Relaxed surfaces of Cu4Sn (I4/m)

Miller indices refer to the conventional cell with roughly a = 6.0 Å, c = 3.9 Å. A slab's termination, or an adsorbate's site, needn't be the most stable one. Unless it was free, the lattice is the bulk crystal's, which may come from another functional.

A (121) slab with CO added as an adsorbate (CCu32OSn8), relaxed in RPBE with the first 20 atoms held:
42
Lattice="2.3911 6.8542 0 -9.4809 0 0 0 0 21.1007" pbc="T T F"
Sn -5.497 1.344 5.646
Sn -0.756 1.344 5.646
Cu -7.826 2.735 5.995
Cu -3.086 2.735 5.995
Cu -5.569 4.121 6.028
Cu -0.828 4.121 6.028
Cu -5.475 6.754 6.05
Cu -0.735 6.754 6.05
Cu -3.095 5.469 6.053
Cu 1.645 5.469 6.053
Cu -6.357 0.082 8.149
Cu -1.616 0.082 8.149
Cu -8.68 1.308 8.107
Cu -3.94 1.308 8.107
Cu -6.279 2.643 8.244
Cu -1.538 2.643 8.244
Sn -3.904 4.07 8.217
Sn 0.837 4.07 8.217
Cu -6.253 5.495 8.171
Cu -1.512 5.495 8.171
Cu -2.4 1.445 10.335
Sn -4.751 0.011 10.371
Sn -0.017 0.019 10.367
Cu -7.137 1.426 10.367
Cu -2.302 4.01 10.446
Cu -4.776 5.467 10.447
Cu -4.735 2.768 10.457
Cu 0.009 2.776 10.459
Cu -7.051 4.024 10.469
Cu 0.016 5.449 10.461
Cu -0.896 1.445 12.537
Cu -5.486 4.1 12.532
Cu -3.161 5.463 12.533
Cu -5.598 1.326 12.599
Cu -0.783 4.2 12.553
Cu -0.717 6.827 12.566
Cu 1.571 5.537 12.666
Cu -5.439 6.779 12.677
Sn -7.919 2.75 12.898
Sn -3.182 2.735 12.959
C -6.651 6.138 14.126
O -6.669 6.115 15.299

A (121) slab with CO added as an adsorbate (CCu32OSn8), relaxed in RPBE with the first 20 atoms held:
42
Lattice="2.3911 6.8542 0 -9.4809 0 0 0 0 21.1007" pbc="T T F"
Sn -5.497 1.344 5.646
Sn -0.756 1.344 5.646
Cu -7.826 2.735 5.995
Cu -3.086 2.735 5.995
Cu -5.569 4.121 6.028
Cu -0.828 4.121 6.028
Cu -5.475 6.754 6.05
Cu -0.735 6.754 6.05
Cu -3.095 5.469 6.053
Cu 1.645 5.469 6.053
Cu -6.357 0.082 8.149
Cu -1.616 0.082 8.149
Cu -8.68 1.308 8.107
Cu -3.94 1.308 8.107
Cu -6.279 2.643 8.244
Cu -1.538 2.643 8.244
Sn -3.904 4.07 8.217
Sn 0.837 4.07 8.217
Cu -6.253 5.495 8.171
Cu -1.512 5.495 8.171
Cu -7.129 1.448 10.33
Cu -2.404 1.438 10.339
Sn -4.767 0.005 10.354
Sn -0.028 0.008 10.404
Cu 0.004 2.768 10.438
Cu -2.312 4 10.424
Cu -4.77 5.441 10.405
Cu -4.747 2.771 10.457
Cu -7.088 4.029 10.51
Cu 0.009 5.451 10.47
Cu -0.894 1.457 12.528
Cu -5.502 4.156 12.518
Cu -0.813 4.157 12.516
Cu -3.155 5.452 12.524
Cu -5.36 6.803 12.519
Cu -0.776 6.83 12.543
Cu -5.562 1.339 12.59
Cu 1.557 5.507 12.681
Sn -7.905 2.686 12.901
Sn -3.201 2.739 12.956
C 1.678 5.965 14.488
O 1.721 6.188 15.619
